Relaxed point defects in B (Pnnm)

Each is one defect in a periodic cell, named by the atoms that it adds and removes. Nearby atoms may have rearranged, and its site needn't be the most stable one. Unless it was free, the lattice is the bulk crystal's, which may come from another functional.

Pd in place of one B atom (B111Pd, charge -1), loosely relaxed in r2SCAN:
112
Lattice="10.0631 0 0 5.0315 -5.5995 -6.9355 5.0315 5.5995 -6.9355" pbc="T T T"
B 16.854 -0.506 -11.854
B 11.795 -0.518 -11.829
B 13.338 0.539 -11.836
B 18.372 0.521 -11.823
B 8.369 -1.218 -11.266
B 13.379 -1.22 -11.268
B 11.757 1.228 -11.257
B 16.799 1.238 -11.265
B 15.936 2.694 -10.462
B 9.21 -2.686 -10.438
B 14.231 -2.698 -10.421
B 11.822 -1.519 -10.396
B 16.864 -1.525 -10.428
B 10.879 -0.041 -10.379
B 14.264 0.041 -10.407
B 15.917 -0.044 -10.42
B 9.22 0.051 -10.364
B 8.282 1.513 -10.359
B 13.327 1.52 -10.387
B 10.909 2.689 -10.392
B 8.349 -1.258 -9.543
B 13.379 -1.243 -9.538
B 11.777 1.23 -9.523
B 16.764 1.248 -9.54
B 6.689 -0.599 -9.011
B 11.81 -0.531 -8.956
B 13.358 0.511 -8.96
B 8.293 0.529 -8.895
B 15.821 -3.357 -8.383
B 10.81 -3.315 -8.385
B 9.292 -2.271 -8.403
B 14.275 -2.334 -8.38
B 10.872 2.319 -8.373
B 15.856 2.29 -8.417
B 14.353 3.331 -8.396
B 9.31 3.366 -8.385
B 5.74 -1.667 -7.898
B 14.262 -4.075 -7.812
B 9.22 -4.019 -7.801
B 10.903 -1.581 -7.804
B 14.294 1.548 -7.798
B 9.312 1.685 -7.847
B 5.854 4.043 -7.809
B 10.896 4.055 -7.808
B 8.92 0.282 -6.952
B 8.402 -5.467 -6.942
B 13.435 -5.491 -6.94
B 5.767 -4.345 -6.938
B 10.801 -4.313 -6.936
B 11.739 -2.867 -6.935
B 6.672 -2.839 -6.939
B 13.378 -2.809 -6.936
B 8.348 -2.707 -6.941
B 9.375 -1.289 -6.943
B 14.338 -1.33 -6.936
Pd 6.964 -0.209 -6.932
B 11.755 -0.11 -6.932
B 13.452 0.091 -6.943
B 10.819 1.288 -6.939
B 5.763 1.38 -6.932
B 6.735 2.753 -6.935
B 11.786 2.793 -6.938
B 13.434 2.844 -6.939
B 8.394 2.881 -6.937
B 9.329 4.349 -6.936
B 14.352 4.306 -6.94
B 6.695 5.482 -6.931
B 11.725 5.496 -6.937
B 14.263 -4.076 -6.061
B 9.218 -4.017 -6.071
B 10.901 -1.579 -6.078
B 14.291 1.55 -6.069
B 5.852 4.045 -6.069
B 10.896 4.054 -6.068
B 5.741 -1.667 -5.98
B 9.308 1.68 -6.026
B 5.762 -3.359 -5.492
B 10.807 -3.313 -5.488
B 4.215 -2.339 -5.494
B 9.288 -2.266 -5.475
B 5.789 2.296 -5.454
B 10.874 2.315 -5.502
B 4.286 3.334 -5.48
B 9.313 3.36 -5.49
B 8.292 0.536 -4.981
B 6.69 -0.595 -4.861
B 11.813 -0.523 -4.922
B 13.361 0.518 -4.912
B 11.777 1.232 -4.353
B 8.35 -1.262 -4.334
B 3.317 -1.241 -4.337
B 6.703 1.246 -4.333
B 4.167 -2.697 -3.462
B 11.822 -1.519 -3.486
B 4.201 0.042 -3.466
B 5.855 -0.043 -3.452
B 10.878 -0.041 -3.498
B 9.22 0.052 -3.514
B 3.263 1.521 -3.48
B 8.282 1.513 -3.515
B 10.908 2.689 -3.473
B 9.211 -2.688 -3.418
B 6.801 -1.526 -3.447
B 5.875 2.691 -3.428
B 3.314 -1.222 -2.606
B 8.371 -1.217 -2.612
B 6.738 1.239 -2.609
B 11.755 1.226 -2.619
B 8.311 0.518 -2.051
B 1.727 -0.526 -2.048
B 6.792 -0.509 -2.02
B 3.271 0.532 -2.037

Pd in place of one B atom (B111Pd, charge +1), loosely relaxed in r2SCAN:
112
Lattice="10.0631 0 0 5.0315 -5.5995 -6.9355 5.0315 5.5995 -6.9355" pbc="T T T"
B 16.844 -0.514 -11.856
B 11.792 -0.518 -11.834
B 13.334 0.528 -11.843
B 18.384 0.526 -11.832
B 8.361 -1.227 -11.274
B 13.375 -1.222 -11.266
B 11.754 1.223 -11.263
B 16.804 1.234 -11.278
B 9.198 -2.689 -10.415
B 14.229 -2.685 -10.403
B 11.826 -1.521 -10.398
B 16.868 -1.535 -10.428
B 9.23 0.038 -10.386
B 10.88 -0.045 -10.385
B 14.26 0.045 -10.41
B 15.91 -0.036 -10.431
B 8.282 1.524 -10.374
B 13.315 1.521 -10.401
B 10.91 2.684 -10.422
B 15.946 2.688 -10.427
B 8.343 -1.237 -9.548
B 13.383 -1.234 -9.534
B 11.768 1.23 -9.526
B 16.776 1.225 -9.547
B 6.692 -0.584 -9.01
B 11.81 -0.527 -8.956
B 13.353 0.517 -8.965
B 8.297 0.518 -8.923
B 10.831 -3.334 -8.376
B 15.825 -3.346 -8.384
B 9.296 -2.288 -8.388
B 14.288 -2.323 -8.383
B 10.852 2.318 -8.392
B 15.854 2.307 -8.398
B 14.322 3.338 -8.381
B 9.313 3.375 -8.391
B 5.761 -1.646 -7.885
B 9.277 1.687 -7.879
B 14.267 -4.064 -7.809
B 9.237 -4.023 -7.81
B 10.909 -1.611 -7.815
B 14.278 1.569 -7.814
B 5.83 4.047 -7.817
B 10.887 4.047 -7.809
B 8.397 -5.471 -6.941
B 13.435 -5.481 -6.94
B 5.766 -4.337 -6.937
B 10.795 -4.334 -6.938
B 11.751 -2.878 -6.938
B 6.679 -2.835 -6.936
B 13.392 -2.79 -6.938
B 8.356 -2.735 -6.937
B 9.403 -1.319 -6.937
B 14.346 -1.316 -6.936
Pd 7.032 -0.15 -6.934
B 11.748 -0.114 -6.934
B 13.44 0.09 -6.942
B 9.055 0.285 -6.944
B 10.781 1.267 -6.938
B 5.733 1.384 -6.939
B 6.72 2.784 -6.939
B 11.754 2.767 -6.937
B 13.413 2.838 -6.937
B 8.383 2.887 -6.938
B 9.322 4.347 -6.936
B 14.345 4.315 -6.937
B 6.695 5.494 -6.934
B 11.722 5.477 -6.932
B 14.266 -4.064 -6.063
B 9.237 -4.023 -6.064
B 10.909 -1.611 -6.062
B 14.279 1.568 -6.06
B 5.831 4.046 -6.06
B 10.886 4.045 -6.068
B 5.761 -1.646 -5.991
B 9.276 1.685 -5.993
B 5.763 -3.349 -5.49
B 10.833 -3.337 -5.498
B 4.226 -2.327 -5.491
B 9.299 -2.291 -5.487
B 5.794 2.303 -5.479
B 10.853 2.313 -5.483
B 4.262 3.334 -5.494
B 9.314 3.371 -5.484
B 6.698 -0.577 -4.867
B 11.813 -0.526 -4.918
B 8.3 0.523 -4.95
B 13.356 0.519 -4.91
B 11.768 1.228 -4.351
B 3.32 -1.235 -4.337
B 8.344 -1.235 -4.325
B 6.714 1.226 -4.331
B 4.167 -2.687 -3.48
B 9.198 -2.689 -3.475
B 6.805 -1.534 -3.452
B 11.827 -1.522 -3.476
B 4.198 0.045 -3.465
B 9.231 0.038 -3.487
B 10.881 -0.046 -3.489
B 3.253 1.52 -3.474
B 8.283 1.525 -3.498
B 5.848 -0.036 -3.446
B 5.884 2.688 -3.435
B 10.911 2.682 -3.447
B 3.314 -1.222 -2.605
B 8.361 -1.227 -2.599
B 6.741 1.234 -2.6
B 11.755 1.223 -2.614
B 1.728 -0.522 -2.04
B 6.778 -0.517 -2.02
B 3.269 0.525 -2.032
B 8.319 0.523 -2.042

Pd in place of one B atom (B111Pd, atomic moments summing to 0.7 μB), loosely relaxed in r2SCAN:
112
Lattice="10.0631 0 0 5.0315 -5.5995 -6.9355 5.0315 5.5995 -6.9355" pbc="T T T"
B 16.852 -0.511 -11.854
B 11.798 -0.518 -11.832
B 13.34 0.534 -11.838
B 18.381 0.522 -11.829
B 8.369 -1.223 -11.27
B 13.381 -1.221 -11.268
B 11.759 1.226 -11.259
B 16.805 1.235 -11.271
B 9.208 -2.689 -10.427
B 14.234 -2.692 -10.412
B 11.828 -1.521 -10.398
B 16.869 -1.531 -10.427
B 9.229 0.044 -10.376
B 10.883 -0.044 -10.383
B 14.266 0.043 -10.408
B 15.917 -0.041 -10.425
B 8.286 1.518 -10.368
B 13.324 1.52 -10.393
B 10.913 2.686 -10.404
B 15.946 2.69 -10.445
B 8.351 -1.248 -9.545
B 13.384 -1.24 -9.536
B 11.776 1.229 -9.524
B 16.776 1.235 -9.542
B 6.696 -0.592 -9.011
B 11.813 -0.531 -8.956
B 13.358 0.512 -8.962
B 8.301 0.524 -8.909
B 15.825 -3.354 -8.384
B 10.824 -3.325 -8.38
B 9.297 -2.28 -8.395
B 14.282 -2.332 -8.382
B 10.867 2.318 -8.381
B 15.861 2.298 -8.406
B 14.341 3.333 -8.388
B 9.315 3.37 -8.387
B 5.751 -1.66 -7.893
B 9.299 1.686 -7.861
B 14.267 -4.071 -7.81
B 9.231 -4.021 -7.805
B 10.909 -1.597 -7.81
B 14.289 1.559 -7.806
B 5.846 4.044 -7.814
B 10.895 4.051 -7.808
B 8.976 0.281 -6.952
B 8.403 -5.469 -6.942
B 13.438 -5.487 -6.941
B 5.769 -4.343 -6.937
B 10.8 -4.324 -6.936
B 11.747 -2.873 -6.936
B 6.677 -2.838 -6.938
B 13.387 -2.802 -6.937
B 8.355 -2.722 -6.939
B 9.392 -1.304 -6.941
B 14.343 -1.325 -6.936
Pd 6.99 -0.186 -6.931
B 11.755 -0.112 -6.932
B 13.448 0.09 -6.943
B 10.805 1.276 -6.938
B 5.749 1.384 -6.935
B 6.732 2.769 -6.936
B 11.774 2.781 -6.937
B 13.427 2.841 -6.938
B 8.392 2.885 -6.937
B 9.33 4.348 -6.936
B 14.352 4.311 -6.939
B 6.7 5.487 -6.932
B 11.727 5.486 -6.935
B 14.267 -4.072 -6.062
B 9.23 -4.02 -6.066
B 10.907 -1.595 -6.07
B 14.288 1.56 -6.064
B 5.844 4.045 -6.064
B 10.895 4.05 -6.068
B 5.751 -1.661 -5.983
B 9.296 1.681 -6.012
B 5.765 -3.357 -5.491
B 10.822 -3.325 -5.493
B 4.221 -2.336 -5.492
B 9.295 -2.278 -5.482
B 5.796 2.3 -5.467
B 10.868 2.313 -5.495
B 4.277 3.334 -5.488
B 9.317 3.364 -5.488
B 8.302 0.53 -4.965
B 6.698 -0.587 -4.863
B 11.816 -0.525 -4.92
B 13.361 0.518 -4.911
B 11.776 1.23 -4.352
B 3.322 -1.238 -4.337
B 8.351 -1.25 -4.33
B 6.714 1.235 -4.332
B 4.171 -2.693 -3.472
B 11.828 -1.521 -3.481
B 4.203 0.043 -3.466
B 9.229 0.045 -3.5
B 10.883 -0.044 -3.493
B 3.261 1.52 -3.477
B 8.286 1.518 -3.504
B 10.913 2.685 -3.461
B 9.209 -2.69 -3.441
B 6.807 -1.531 -3.449
B 5.855 -0.04 -3.449
B 5.884 2.689 -3.434
B 3.317 -1.222 -2.606
B 8.37 -1.222 -2.606
B 6.742 1.235 -2.604
B 11.759 1.224 -2.617
B 1.731 -0.524 -2.044
B 6.789 -0.514 -2.02
B 3.273 0.529 -2.035
B 8.318 0.518 -2.046

Pd in place of one B atom (B111Pd, charge +3), loosely relaxed in r2SCAN:
112
Lattice="10.0631 0 0 5.0315 -5.5995 -6.9355 5.0315 5.5995 -6.9355" pbc="T T T"
B 11.838 -0.574 -11.8
B 16.831 -0.503 -11.838
B 13.339 0.538 -11.825
B 18.365 0.523 -11.846
B 8.345 -1.22 -11.267
B 11.757 1.219 -11.29
B 16.79 1.232 -11.275
B 13.402 -1.239 -11.228
B 9.192 -2.679 -10.359
B 11.831 -1.541 -10.368
B 16.869 -1.51 -10.41
B 10.874 -0.055 -10.4
B 9.229 0.046 -10.408
B 15.91 -0.038 -10.399
B 14.261 0.054 -10.392
B 8.285 1.53 -10.415
B 13.306 1.538 -10.392
B 10.927 2.683 -10.368
B 15.936 2.676 -10.429
B 14.216 -2.689 -10.293
B 8.344 -1.211 -9.532
B 13.368 -1.208 -9.504
B 11.75 1.231 -9.537
B 16.792 1.241 -9.539
B 6.765 -0.503 -8.967
B 11.789 -0.523 -8.951
B 8.309 0.54 -8.967
B 13.338 0.535 -8.951
B 15.772 -3.167 -8.608
B 10.836 -3.324 -8.377
B 9.295 -2.27 -8.387
B 14.26 -2.247 -8.368
B 10.806 2.296 -8.372
B 15.835 2.289 -8.393
B 9.293 3.334 -8.404
B 14.296 3.319 -8.382
B 14.18 -4 -7.858
B 5.801 4.034 -7.869
B 9.267 -4.021 -7.807
B 10.876 -1.571 -7.809
B 5.825 -1.544 -7.818
B 9.217 1.586 -7.796
B 14.278 1.585 -7.8
B 10.868 4.056 -7.812
Pd 6.04 -4.752 -7.228
B 8.459 -5.399 -6.967
B 6.742 -2.781 -6.963
B 8.393 -2.742 -6.954
B 13.424 -5.45 -6.934
B 10.82 -4.315 -6.932
B 11.74 -2.844 -6.934
B 13.394 -2.741 -6.92
B 9.327 -1.273 -6.941
B 14.343 -1.259 -6.923
B 6.695 -0.109 -6.921
B 11.709 -0.103 -6.922
B 8.398 0.11 -6.936
B 13.436 0.152 -6.941
B 5.768 1.282 -6.93
B 10.786 1.296 -6.918
B 6.681 2.809 -6.928
B 11.735 2.783 -6.92
B 8.374 2.887 -6.907
B 13.394 2.869 -6.927
B 9.308 4.333 -6.93
B 14.36 4.35 -6.932
B 11.726 5.484 -6.926
B 7.333 4.526 -6.6
B 9.251 -4.02 -6.061
B 14.255 -4.03 -6.075
B 5.827 -1.579 -6.075
B 10.871 -1.575 -6.073
B 14.268 1.58 -6.052
B 10.866 4.067 -6.051
B 9.217 1.587 -6.043
B 5.775 3.99 -5.989
B 5.809 -3.325 -5.501
B 10.828 -3.319 -5.492
B 4.26 -2.297 -5.487
B 9.282 -2.276 -5.499
B 5.755 2.261 -5.462
B 10.811 2.31 -5.461
B 4.228 3.315 -5.465
B 9.312 3.333 -5.432
B 6.765 -0.52 -4.911
B 11.809 -0.519 -4.94
B 8.299 0.532 -4.911
B 13.346 0.529 -4.904
B 11.768 1.208 -4.353
B 3.309 -1.229 -4.34
B 8.342 -1.225 -4.34
B 6.719 1.228 -4.336
B 4.163 -2.683 -3.52
B 9.19 -2.679 -3.495
B 6.797 -1.524 -3.473
B 11.809 -1.529 -3.515
B 5.841 -0.053 -3.475
B 10.87 -0.056 -3.52
B 4.196 0.034 -3.465
B 9.222 0.043 -3.481
B 8.279 1.52 -3.46
B 10.977 2.665 -3.51
B 3.255 1.523 -3.438
B 5.88 2.672 -3.434
B 3.301 -1.23 -2.6
B 8.346 -1.226 -2.6
B 6.719 1.218 -2.603
B 11.741 1.203 -2.61
B 1.672 -0.571 -2.081
B 6.757 -0.525 -2.04
B 3.267 0.493 -2.026
B 8.28 0.511 -2.039

Pd in place of one B atom (B111Pd, charge -3), loosely relaxed in r2SCAN:
112
Lattice="10.0631 0 0 5.0315 -5.5995 -6.9355 5.0315 5.5995 -6.9355" pbc="T T T"
B 18.313 0.438 -11.879
B 13.347 0.528 -11.857
B 16.806 -0.593 -11.828
B 11.838 -0.541 -11.84
B 8.329 -1.265 -11.266
B 11.754 1.205 -11.254
B 16.8 1.208 -11.304
B 13.414 -1.26 -11.247
B 8.298 1.501 -10.487
B 9.216 -2.695 -10.408
B 11.854 -1.524 -10.399
B 16.846 -1.524 -10.353
B 10.898 -0.081 -10.387
B 9.226 0.02 -10.42
B 14.269 0.039 -10.415
B 15.92 -0.036 -10.402
B 13.33 1.503 -10.409
B 15.954 2.714 -10.392
B 15.925 -2.907 -10.257
B 14.249 -2.721 -10.345
B 10.91 2.656 -10.308
B 16.821 1.258 -9.581
B 8.362 -1.209 -9.531
B 13.414 -1.246 -9.529
B 11.766 1.206 -9.537
B 6.78 -0.481 -8.966
B 13.339 0.53 -8.967
B 8.326 0.57 -8.999
B 11.852 -0.537 -8.943
B 10.893 -3.293 -8.387
B 14.377 -2.28 -8.372
B 9.391 -2.218 -8.424
B 10.766 2.296 -8.402
B 15.857 2.293 -8.402
B 14.327 3.303 -8.393
B 15.818 -3.372 -8.345
B 9.214 3.398 -8.336
B 14.225 -4.075 -7.804
B 9.308 -4.024 -7.827
B 5.852 -1.486 -7.785
B 10.959 -1.548 -7.807
B 9.216 1.603 -7.818
B 14.295 1.553 -7.818
B 5.835 4.034 -7.816
B 10.826 4.015 -7.8
B 6.724 -0.098 -7.088
B 11.711 5.452 -7.06
B 10.858 -4.317 -6.973
B 8.636 -2.688 -7.009
B 14.303 -1.259 -6.96
B 9.423 -1.223 -6.952
B 13.39 0.129 -7.008
B 5.793 1.288 -6.991
B 10.78 1.299 -6.961
B 11.729 2.753 -6.955
B 14.332 4.271 -6.956
B 8.382 -5.491 -6.911
B 5.588 -4.447 -6.89
B 11.797 -2.832 -6.941
B 13.446 -2.761 -6.896
B 11.724 -0.063 -6.914
B 8.416 0.127 -6.895
B 6.71 2.765 -6.947
B 13.397 2.808 -6.95
B 8.363 2.859 -6.904
B 9.308 4.321 -6.882
B 6.682 5.503 -6.848
Pd 6.81 -2.887 -6.434
B 14.122 -4.225 -6.12
B 9.313 -4.003 -6.094
B 10.951 -1.56 -6.055
B 5.741 -1.139 -6.089
B 14.288 1.535 -6.066
B 9.241 1.582 -6.061
B 5.825 3.999 -6.067
B 10.87 4.014 -6.042
B 10.888 -3.33 -5.506
B 9.361 -2.251 -5.523
B 4.368 -2.158 -5.504
B 5.801 2.238 -5.516
B 10.832 2.259 -5.496
B 4.257 3.292 -5.506
B 9.302 3.31 -5.463
B 5.337 -3.575 -5.157
B 6.72 -0.505 -4.86
B 11.864 -0.508 -4.9
B 8.278 0.506 -4.933
B 13.354 0.538 -4.873
B 8.349 -1.259 -4.339
B 3.354 -1.223 -4.278
B 6.703 1.26 -4.318
B 11.76 1.254 -4.319
B 4.305 -2.855 -3.916
B 9.204 -2.694 -3.48
B 9.226 0.041 -3.48
B 10.896 -0.048 -3.467
B 8.3 1.5 -3.472
B 6.765 -1.521 -3.44
B 11.866 -1.509 -3.449
B 4.197 0.04 -3.406
B 5.851 -0.032 -3.425
B 3.259 1.521 -3.433
B 5.898 2.706 -3.419
B 8.36 -1.253 -2.625
B 11.746 1.244 -2.564
B 6.75 1.257 -2.613
B 3.321 -1.224 -2.522
B 1.734 -0.507 -2.004
B 6.781 -0.531 -2.003
B 3.26 0.537 -1.99
B 8.298 0.517 -2.036
B 8.365 0.034 -0.07

Pd in place of one B atom (B111Pd, charge -2, atomic moments summing to 0.7 μB), loosely relaxed in r2SCAN:
112
Lattice="10.0631 0 0 5.0315 -5.5995 -6.9355 5.0315 5.5995 -6.9355" pbc="T T T"
B 18.321 0.44 -11.879
B 13.357 0.529 -11.851
B 16.812 -0.589 -11.831
B 11.836 -0.546 -11.842
B 8.335 -1.267 -11.269
B 13.411 -1.25 -11.257
B 11.764 1.193 -11.259
B 16.802 1.207 -11.302
B 8.305 1.5 -10.487
B 9.217 -2.698 -10.395
B 14.253 -2.713 -10.371
B 11.856 -1.534 -10.405
B 16.853 -1.528 -10.357
B 10.899 -0.083 -10.392
B 9.231 0.018 -10.424
B 14.275 0.04 -10.413
B 15.925 -0.039 -10.404
B 13.325 1.505 -10.402
B 15.959 2.704 -10.4
B 15.934 -2.911 -10.255
B 10.916 2.657 -10.309
B 16.826 1.257 -9.577
B 8.367 -1.213 -9.538
B 13.415 -1.243 -9.534
B 11.77 1.192 -9.535
B 6.785 -0.479 -8.973
B 11.848 -0.544 -8.955
B 13.345 0.517 -8.969
B 8.332 0.564 -9.001
B 10.909 -3.31 -8.384
B 14.383 -2.284 -8.385
B 9.405 -2.236 -8.438
B 10.771 2.297 -8.409
B 15.868 2.288 -8.395
B 14.33 3.298 -8.388
B 15.836 -3.364 -8.343
B 9.218 3.392 -8.337
B 14.247 -4.075 -7.803
B 9.324 -4.043 -7.83
B 10.961 -1.564 -7.815
B 5.841 -1.473 -7.796
B 14.301 1.548 -7.813
B 9.221 1.602 -7.821
B 5.838 4.025 -7.81
B 10.834 4.017 -7.798
B 6.733 -0.109 -7.099
B 13.415 -5.556 -6.978
B 10.867 -4.323 -6.958
B 8.646 -2.713 -7.035
B 14.298 -1.255 -6.967
B 9.42 -1.234 -6.972
B 13.386 0.129 -7.01
B 5.793 1.279 -6.975
B 10.782 1.294 -6.971
B 11.734 2.747 -6.961
B 13.398 2.804 -6.951
B 11.72 5.446 -7.021
B 8.39 -5.496 -6.931
B 5.616 -4.436 -6.88
B 11.8 -2.838 -6.938
B 13.448 -2.757 -6.906
B 11.715 -0.074 -6.945
B 8.427 0.125 -6.924
B 6.717 2.754 -6.936
B 8.368 2.853 -6.901
B 9.313 4.315 -6.881
B 14.337 4.27 -6.949
B 6.683 5.49 -6.858
Pd 6.833 -2.835 -6.444
B 14.147 -4.197 -6.11
B 9.309 -4.018 -6.09
B 10.946 -1.561 -6.062
B 5.714 -1.12 -6.088
B 14.285 1.53 -6.063
B 9.247 1.572 -6.067
B 5.828 3.995 -6.063
B 10.875 4.006 -6.047
B 10.88 -3.324 -5.503
B 4.358 -2.172 -5.514
B 9.346 -2.249 -5.532
B 5.797 2.243 -5.508
B 10.843 2.248 -5.503
B 4.253 3.287 -5.504
B 9.311 3.3 -5.461
B 5.373 -3.56 -5.158
B 6.708 -0.494 -4.852
B 11.857 -0.516 -4.895
B 8.288 0.503 -4.93
B 13.358 0.531 -4.869
B 8.344 -1.257 -4.35
B 3.35 -1.228 -4.281
B 6.72 1.24 -4.315
B 11.766 1.245 -4.326
B 4.308 -2.857 -3.917
B 10.897 -0.052 -3.467
B 9.233 0.033 -3.486
B 8.308 1.501 -3.477
B 5.903 2.686 -3.456
B 9.207 -2.699 -3.44
B 6.774 -1.527 -3.441
B 11.867 -1.517 -3.446
B 4.198 0.031 -3.407
B 5.851 -0.036 -3.411
B 3.259 1.518 -3.429
B 8.36 -1.248 -2.621
B 6.762 1.246 -2.601
B 11.75 1.234 -2.565
B 3.321 -1.231 -2.521
B 1.733 -0.509 -2.008
B 6.787 -0.53 -2.004
B 3.26 0.525 -1.993
B 8.32 0.514 -2.04

Pd in place of one B atom (B111Pd, charge +2, atomic moments summing to 0.7 μB), loosely relaxed in r2SCAN:
112
Lattice="10.0631 0 0 5.0315 -5.5995 -6.9355 5.0315 5.5995 -6.9355" pbc="T T T"
B 11.849 -0.569 -11.805
B 16.839 -0.499 -11.842
B 13.352 0.543 -11.829
B 18.372 0.538 -11.845
B 8.352 -1.217 -11.27
B 11.771 1.227 -11.299
B 16.8 1.239 -11.276
B 13.416 -1.239 -11.237
B 9.202 -2.677 -10.361
B 11.848 -1.539 -10.376
B 16.871 -1.503 -10.409
B 10.887 -0.051 -10.408
B 15.919 -0.03 -10.403
B 9.237 0.053 -10.41
B 14.271 0.056 -10.399
B 8.295 1.534 -10.411
B 13.317 1.54 -10.397
B 10.934 2.689 -10.372
B 15.945 2.686 -10.444
B 14.243 -2.691 -10.314
B 8.353 -1.206 -9.538
B 13.389 -1.211 -9.509
B 11.762 1.235 -9.548
B 16.8 1.25 -9.541
B 6.774 -0.494 -8.97
B 11.806 -0.521 -8.96
B 8.316 0.543 -8.967
B 13.351 0.536 -8.958
B 15.82 -3.147 -8.574
B 10.851 -3.317 -8.381
B 9.31 -2.262 -8.393
B 14.295 -2.262 -8.377
B 10.814 2.302 -8.385
B 15.846 2.293 -8.392
B 9.301 3.34 -8.41
B 14.31 3.322 -8.382
B 5.809 4.039 -7.865
B 9.283 -4.01 -7.812
B 14.221 -4.019 -7.828
B 10.889 -1.562 -7.816
B 5.836 -1.529 -7.815
B 9.231 1.59 -7.803
B 14.288 1.581 -7.803
B 10.882 4.06 -7.817
Pd 6.135 -4.778 -7.278
B 8.472 -5.392 -6.974
B 6.758 -2.769 -6.992
B 8.405 -2.724 -6.961
B 13.451 -5.447 -6.93
B 10.833 -4.307 -6.937
B 11.755 -2.834 -6.941
B 13.406 -2.736 -6.92
B 9.343 -1.261 -6.949
B 14.352 -1.266 -6.926
B 6.708 -0.109 -6.939
B 11.72 -0.095 -6.93
B 8.411 0.12 -6.947
B 13.445 0.142 -6.942
B 5.779 1.282 -6.932
B 10.799 1.304 -6.934
B 6.694 2.813 -6.927
B 11.743 2.784 -6.934
B 8.384 2.894 -6.916
B 13.403 2.861 -6.934
B 9.316 4.338 -6.939
B 14.357 4.342 -6.93
B 11.744 5.498 -6.93
B 7.318 4.549 -6.596
B 9.261 -4.008 -6.069
B 14.248 -4.024 -6.06
B 5.852 -1.582 -6.076
B 10.884 -1.564 -6.08
B 14.277 1.573 -6.058
B 10.877 4.07 -6.058
B 9.232 1.593 -6.05
B 5.777 3.985 -5.989
B 5.819 -3.359 -5.541
B 10.838 -3.309 -5.499
B 4.269 -2.304 -5.497
B 9.294 -2.265 -5.507
B 5.762 2.259 -5.465
B 10.832 2.305 -5.478
B 4.232 3.313 -5.47
B 9.324 3.339 -5.446
B 6.772 -0.527 -4.91
B 11.822 -0.506 -4.946
B 8.31 0.535 -4.915
B 13.358 0.533 -4.906
B 11.777 1.229 -4.36
B 3.323 -1.225 -4.345
B 8.353 -1.222 -4.343
B 6.731 1.226 -4.338
B 4.178 -2.682 -3.527
B 9.202 -2.675 -3.493
B 6.811 -1.522 -3.47
B 11.821 -1.521 -3.521
B 5.856 -0.051 -3.472
B 4.21 0.038 -3.471
B 10.886 -0.043 -3.526
B 9.236 0.05 -3.486
B 8.292 1.524 -3.467
B 10.954 2.69 -3.48
B 3.263 1.526 -3.443
B 5.892 2.676 -3.444
B 3.311 -1.227 -2.607
B 8.363 -1.22 -2.603
B 6.737 1.223 -2.605
B 11.756 1.216 -2.618
B 1.686 -0.567 -2.094
B 6.777 -0.519 -2.038
B 3.281 0.498 -2.035
B 8.308 0.52 -2.04
